Relaxed structures: P-6m2 GaSe(0001) on P-3m1 Er2O2Se(0001)

1 cell of GaSe(0001) on 1 of Er2O2Se(0001), with [11-20] along [11-20]; the film is strained by +0.2% and +0.2% in the plane and +0.1% along its normal. The learned potential PET-MAD placed the film on the substrate, for up to three pairs of terminations. DFT then relaxed up to 6 Å on each side of the interface, with the rest of the substrate held and the rest of the film rigid, and the same atoms of each slab alone.

The interface (6 Er, 8 Ga, 6 O and 11 Se atoms), relaxed in r2SCAN+rVV10:
31
Lattice="3.7672 0 0 -1.8836 3.2625 0 0 0 64" pbc="T T F"
O 0 2.175 6.866
Er 1.882 1.087 7.45
Se 0 0.002 9.455
Er -0.004 2.174 11.458
O 1.884 1.087 12.05
O 0 2.175 13.733
Er 1.884 1.087 14.29
Se 0 0 16.247
Er 0 2.175 18.204
O 1.884 1.087 18.761
O 0 2.175 20.445
Er 1.884 1.088 21.003
Se 0.001 0.001 22.966
Er 0.001 2.177 24.925
O 1.885 1.089 25.492
Se 0.005 2.184 28.183
Ga 1.889 1.097 29.318
Ga 1.888 1.097 31.753
Se 0.005 2.184 32.907
Se 1.887 1.097 36.183
Ga 0.003 0.009 37.338
Ga 0.004 0.009 39.771
Se 1.888 1.097 40.924
Se 0.004 2.184 44.201
Ga 1.888 1.097 45.357
Ga 1.888 1.097 47.791
Se 0.005 2.184 48.947
Se 1.887 1.097 52.223
Ga 0.004 0.009 53.381
Ga 0.001 0.012 55.822
Se 1.886 1.1 56.981

The strained slab of P-6m2 GaSe(0001) alone (8 Ga and 8 Se atoms), relaxed in r2SCAN+rVV10:
16
Lattice="3.7672 0 0 -1.8836 3.2625 0 0 0 43.2" pbc="T T F"
Se 0.009 2.188 7.185
Ga 1.893 1.1 8.344
Ga 1.893 1.099 10.784
Se 0.009 2.186 11.941
Se 1.891 1.098 15.217
Ga 0.008 0.011 16.372
Ga 0.008 0.011 18.805
Se 1.892 1.098 19.959
Se 0.009 2.186 23.235
Ga 1.892 1.098 24.391
Ga 1.893 1.099 26.825
Se 0.009 2.186 27.981
Se 1.891 1.098 31.257
Ga 0.009 0.011 32.415
Ga 0.006 0.013 34.856
Se 1.89 1.101 36.015

The interface (6 Er, 8 Ga, 6 O and 11 Se atoms), relaxed in r2SCAN+rVV10:
31
Lattice="3.7672 0 0 -1.8836 3.2625 0 0 0 64" pbc="T T F"
O 0 2.175 6.867
Er 1.882 1.087 7.452
Se 0 0.002 9.456
Er -0.004 2.174 11.459
O 1.884 1.087 12.051
O 0 2.175 13.735
Er 1.884 1.087 14.291
Se 0 0 16.249
Er 0 2.175 18.206
O 1.884 1.087 18.763
O 0 2.175 20.446
Er 1.884 1.088 21.004
Se 0.002 0.001 22.968
Er 0.004 2.176 24.926
O 1.887 1.089 25.493
Se 0.019 2.184 28.183
Ga 1.902 1.096 29.319
Ga 1.902 1.097 31.754
Se 0.019 2.184 32.906
Se 0.019 0.009 36.183
Ga 0.019 2.184 37.339
Ga 0.02 2.185 39.773
Se 0.02 0.01 40.929
Se 0.018 2.184 44.205
Ga 1.902 1.097 45.36
Ga 1.902 1.097 47.794
Se 0.019 2.184 48.947
Se 0.019 0.009 52.223
Ga 0.02 2.184 53.38
Ga 0.017 2.187 55.821
Se 0.018 0.013 56.98

The strained slab of P-6m2 GaSe(0001) alone (8 Ga and 8 Se atoms), relaxed in r2SCAN+rVV10:
16
Lattice="3.7672 0 0 -1.8836 3.2625 0 0 0 43.2" pbc="T T F"
Se 0.03 2.191 7.186
Ga 1.912 1.103 8.343
Ga 1.915 1.101 10.784
Se 0.031 2.189 11.941
Se 0.031 0.014 15.217
Ga 0.031 2.189 16.374
Ga 0.032 2.189 18.808
Se 0.032 0.014 19.964
Se 0.03 2.189 23.24
Ga 1.914 1.101 24.395
Ga 1.914 1.101 26.828
Se 0.031 2.189 27.982
Se 0.031 0.014 31.258
Ga 0.032 2.188 32.415
Ga 0.029 2.191 34.856
Se 0.03 0.017 36.014
